Relaxed structures from a DFT study of SOCl2 adsorbed on Si0.5Ge0.5(100)-(2×1), with one H on each dimer atom

They can include metastable forms and reference structures, such as a clean host or a free molecule. Learned potentials proposed many of the starting structures, and made any amorphous part.

A slab (Cl2Ge28H24OSSi28), relaxed in r2SCAN+rVV10 with the first 32 atoms held:
84
Lattice="11.0667 0 0 0 11.0667 0 0 0 32" pbc="T T F"
H 3.598 0.842 5.015
H 9.121 0.841 5.006
H 4.704 1.916 5.021
H 10.257 1.954 5.036
H 0.807 3.582 5.037
H 6.372 3.599 5.017
H 1.93 4.685 5.029
H 7.483 4.721 5.046
H 9.133 6.326 5.044
H 3.584 6.371 5
H 4.724 7.489 5.036
H 10.237 7.505 5.044
H 0.831 9.102 5.049
H 6.342 9.119 5.042
H 1.928 10.234 5.017
H 7.467 10.225 5.018
Ge 2.767 0 5.959
Ge 8.3 0 5.959
Si 0 2.767 5.959
Ge 5.533 2.767 5.959
Ge 2.767 5.533 5.959
Si 8.3 5.533 5.959
Si 0 8.3 5.959
Si 5.533 8.3 5.959
Si 1.383 1.383 7.343
Ge 6.917 1.383 7.343
Si 4.15 4.15 7.343
Ge 9.683 4.15 7.343
Si 1.383 6.917 7.343
Si 6.917 6.917 7.343
Ge 4.15 9.683 7.343
Ge 9.683 9.683 7.343
Si 2.724 2.807 8.674
Si 0.05 5.513 8.703
Ge 5.534 5.533 8.72
Ge 2.752 8.278 8.742
Si 8.258 8.304 8.689
Si 5.551 11.047 8.715
Ge 11.063 0.046 8.76
Ge 8.333 2.739 8.787
Ge 4.119 1.385 9.984
Ge 9.666 6.902 9.986
Si 1.366 4.126 10.135
Si 6.933 4.161 10.058
Si 1.393 9.701 10.056
Si 9.713 1.395 10.232
Ge 4.162 6.919 10.219
Ge 6.911 9.671 10.171
Ge 5.537 2.773 11.365
Si 8.281 5.541 11.351
Ge 11.048 8.329 11.367
Si 2.767 11.057 11.351
Si 0.035 2.762 11.58
Ge 2.728 5.492 11.612
Si 5.54 8.308 11.634
Ge 8.342 11.061 11.648
Si 1.458 1.284 12.82
Ge 9.628 4.235 12.848
Si 6.987 6.836 12.833
Si 4.081 9.773 12.827
Ge 6.832 1.444 12.943
Ge 4.226 4.077 12.942
Ge 1.288 6.986 12.923
Si 9.785 9.614 12.927
Si 4.985 0.461 14.095
Ge 3.253 2.182 14.141
Si 6.063 5.082 14.108
Si 10.529 6.042 14.129
Ge 8.803 7.77 14.104
Ge 2.271 8.873 14.119
Si 0.521 10.59 14.081
Ge 7.774 3.334 14.166
H 5.316 0.03 15.49
O 8.399 0.115 15.538
H 5.716 5.503 15.498
H 10.861 5.651 15.53
H 8.361 8.11 15.542
H 0.209 11.005 15.477
H 2.831 2.518 15.581
H 8.188 3.019 15.61
H 2.68 8.53 15.561
S 7.802 10.555 16.691
Cl 7.087 1.021 17.931
Cl 9.363 9.903 17.927

A slab (Cl2Ge28H24OSSi28), relaxed in r2SCAN+rVV10 with the first 32 atoms held:
84
Lattice="11.0667 0 0 0 11.0667 0 0 0 32" pbc="T T F"
H 3.598 0.842 5.015
H 9.121 0.841 5.006
H 4.704 1.916 5.021
H 10.257 1.954 5.036
H 0.807 3.582 5.037
H 6.372 3.599 5.017
H 1.93 4.685 5.029
H 7.483 4.721 5.046
H 9.133 6.326 5.044
H 3.584 6.371 5
H 4.724 7.489 5.036
H 10.237 7.505 5.044
H 0.831 9.102 5.049
H 6.342 9.119 5.042
H 1.928 10.234 5.017
H 7.467 10.225 5.018
Ge 2.767 0 5.959
Ge 8.3 0 5.959
Si 0 2.767 5.959
Ge 5.533 2.767 5.959
Ge 2.767 5.533 5.959
Si 8.3 5.533 5.959
Si 0 8.3 5.959
Si 5.533 8.3 5.959
Si 1.383 1.383 7.343
Ge 6.917 1.383 7.343
Si 4.15 4.15 7.343
Ge 9.683 4.15 7.343
Si 1.383 6.917 7.343
Si 6.917 6.917 7.343
Ge 4.15 9.683 7.343
Ge 9.683 9.683 7.343
Si 2.725 2.807 8.675
Si 0.051 5.513 8.703
Ge 5.533 5.534 8.721
Ge 2.753 8.277 8.742
Si 8.258 8.303 8.688
Si 5.55 11.046 8.714
Ge 11.065 0.045 8.76
Ge 8.333 2.74 8.786
Ge 4.118 1.383 9.984
Ge 9.666 6.901 9.986
Si 1.37 4.13 10.137
Si 6.934 4.163 10.058
Si 1.394 9.7 10.056
Si 9.716 1.399 10.229
Ge 4.159 6.916 10.223
Ge 6.905 9.665 10.169
Ge 5.537 2.773 11.362
Si 8.282 5.543 11.354
Ge 11.055 8.321 11.364
Si 2.769 11.054 11.354
Si 0.037 2.767 11.578
Ge 2.725 5.496 11.625
Si 5.534 8.304 11.639
Ge 8.343 11.056 11.633
Si 1.455 1.284 12.816
Si 6.992 6.842 12.838
Si 4.077 9.77 12.837
Ge 6.832 1.434 12.927
Ge 4.228 4.075 12.946
Ge 9.637 4.242 12.85
Ge 1.283 6.989 12.939
Si 9.781 9.608 12.909
Si 5.002 0.447 14.105
Ge 3.266 2.164 14.13
Si 6.081 5.068 14.098
Si 10.52 6.054 14.142
Ge 8.797 7.784 14.118
Ge 2.262 8.879 14.131
Si 0.508 10.593 14.07
Ge 7.787 3.316 14.153
H 5.348 0.04 15.499
H 5.759 5.482 15.5
H 10.836 5.655 15.542
H 8.363 8.157 15.545
H 0.161 11.012 15.461
H 2.836 2.484 15.576
H 8.188 2.98 15.599
O 2.683 5.591 15.562
H 2.662 8.555 15.577
S 3.291 4.988 16.722
Cl 3.978 6.549 17.938
Cl 1.737 4.32 17.956

A slab (Cl2Ge28H24OSSi28), relaxed in r2SCAN+rVV10 with the first 32 atoms held:
84
Lattice="11.0667 0 0 0 11.0667 0 0 0 32" pbc="T T F"
H 3.598 0.842 5.015
H 9.121 0.841 5.006
H 4.704 1.916 5.021
H 10.257 1.954 5.036
H 0.807 3.582 5.037
H 6.372 3.599 5.017
H 1.93 4.685 5.029
H 7.483 4.721 5.046
H 9.133 6.326 5.044
H 3.584 6.371 5
H 4.724 7.489 5.036
H 10.237 7.505 5.044
H 0.831 9.102 5.049
H 6.342 9.119 5.042
H 1.928 10.234 5.017
H 7.467 10.225 5.018
Ge 2.767 0 5.959
Ge 8.3 0 5.959
Si 0 2.767 5.959
Ge 5.533 2.767 5.959
Ge 2.767 5.533 5.959
Si 8.3 5.533 5.959
Si 0 8.3 5.959
Si 5.533 8.3 5.959
Si 1.383 1.383 7.343
Ge 6.917 1.383 7.343
Si 4.15 4.15 7.343
Ge 9.683 4.15 7.343
Si 1.383 6.917 7.343
Si 6.917 6.917 7.343
Ge 4.15 9.683 7.343
Ge 9.683 9.683 7.343
Si 2.724 2.807 8.675
Si 0.051 5.513 8.703
Ge 5.532 5.534 8.721
Ge 2.753 8.278 8.742
Si 8.258 8.303 8.688
Si 5.549 11.047 8.714
Ge 11.064 0.046 8.76
Ge 8.332 2.741 8.786
Ge 4.119 1.386 9.985
Ge 9.664 6.9 9.985
Si 1.37 4.131 10.137
Si 6.931 4.162 10.059
Si 1.395 9.702 10.055
Si 9.715 1.4 10.229
Ge 4.159 6.917 10.223
Ge 6.905 9.666 10.169
Ge 5.532 2.779 11.366
Si 8.277 5.545 11.354
Ge 11.051 8.326 11.361
Si 2.767 11.059 11.353
Si 0.039 2.766 11.578
Ge 2.732 5.489 11.625
Si 5.535 8.303 11.639
Ge 8.337 11.062 11.633
Si 1.462 1.293 12.821
Ge 9.627 4.234 12.846
Si 6.984 6.835 12.843
Si 4.085 9.779 12.832
Ge 6.827 1.439 12.93
Ge 1.284 6.987 12.928
Si 9.777 9.612 12.906
Ge 4.228 4.074 12.958
Si 4.994 0.457 14.11
Si 6.067 5.075 14.12
Si 10.506 6.058 14.118
Ge 8.788 7.791 14.114
Ge 2.257 8.892 14.107
Si 0.501 10.602 14.065
Ge 3.259 2.177 14.152
Ge 7.777 3.323 14.158
H 5.348 0.035 15.497
H 5.742 5.488 15.516
H 10.821 5.659 15.525
H 8.37 8.155 15.547
H 0.162 11.006 15.462
H 2.831 2.502 15.589
H 8.193 2.979 15.598
O 2.823 5.489 15.589
H 2.66 8.575 15.562
S 2.208 6.122 16.729
Cl 1.491 4.595 17.97
Cl 3.753 6.8 17.967

A slab (Cl2Ge28H24OSSi28), relaxed in r2SCAN+rVV10 with the first 32 atoms held:
84
Lattice="11.0667 0 0 0 11.0667 0 0 0 32" pbc="T T F"
H 3.598 0.842 5.015
H 9.121 0.841 5.006
H 4.704 1.916 5.021
H 10.257 1.954 5.036
H 0.807 3.582 5.037
H 6.372 3.599 5.017
H 1.93 4.685 5.029
H 7.483 4.721 5.046
H 9.133 6.326 5.044
H 3.584 6.371 5
H 4.724 7.489 5.036
H 10.237 7.505 5.044
H 0.831 9.102 5.049
H 6.342 9.119 5.042
H 1.928 10.234 5.017
H 7.467 10.225 5.018
Ge 2.767 0 5.959
Ge 8.3 0 5.959
Si 0 2.767 5.959
Ge 5.533 2.767 5.959
Ge 2.767 5.533 5.959
Si 8.3 5.533 5.959
Si 0 8.3 5.959
Si 5.533 8.3 5.959
Si 1.383 1.383 7.343
Ge 6.917 1.383 7.343
Si 4.15 4.15 7.343
Ge 9.683 4.15 7.343
Si 1.383 6.917 7.343
Si 6.917 6.917 7.343
Ge 4.15 9.683 7.343
Ge 9.683 9.683 7.343
Si 5.542 0.002 8.711
Si 2.746 2.798 8.673
Si 0.035 5.518 8.702
Ge 5.528 5.539 8.726
Ge 2.752 8.278 8.741
Si 8.268 8.282 8.686
Ge 11.063 0.046 8.762
Ge 8.333 2.738 8.79
Ge 4.148 1.412 10.033
Ge 9.644 6.873 10.03
Si 1.374 4.128 10.087
Si 6.931 4.164 10.062
Si 1.396 9.702 10.055
Ge 6.906 9.668 10.11
Si 9.713 1.398 10.235
Ge 4.156 6.923 10.23
Ge 5.57 2.827 11.444
Si 8.239 5.504 11.421
Ge 11.05 8.32 11.364
Si 2.772 11.062 11.354
Si 0.073 2.776 11.541
Ge 2.699 5.474 11.59
Si 5.548 8.353 11.599
Ge 8.323 11.019 11.6
Si 1.46 1.288 12.81
Si 6.98 6.909 12.834
Si 4.08 9.783 12.834
Ge 6.818 1.37 12.94
Ge 9.696 4.237 12.852
Ge 1.282 6.98 12.921
Si 9.779 9.604 12.907
Ge 4.174 4.093 12.977
Si 4.968 0.455 14.145
Si 5.361 5.818 14.128
Ge 8.801 7.794 14.142
Ge 2.263 8.873 14.109
Si 0.513 10.589 14.057
Ge 3.232 2.179 14.171
Ge 8.578 2.515 14.165
Si 10.53 6.06 14.163
H 9.655 1.437 14.4
H 4.329 6.855 14.419
H 5.328 0.032 15.527
H 0.19 10.985 15.458
H 2.756 2.495 15.591
O 6.019 5.382 15.617
H 10.877 5.66 15.556
H 8.374 8.174 15.565
H 2.659 8.534 15.554
Cl 8.147 3.105 16.228
S 5.315 4.245 16.555
Cl 3.482 5.078 16.955
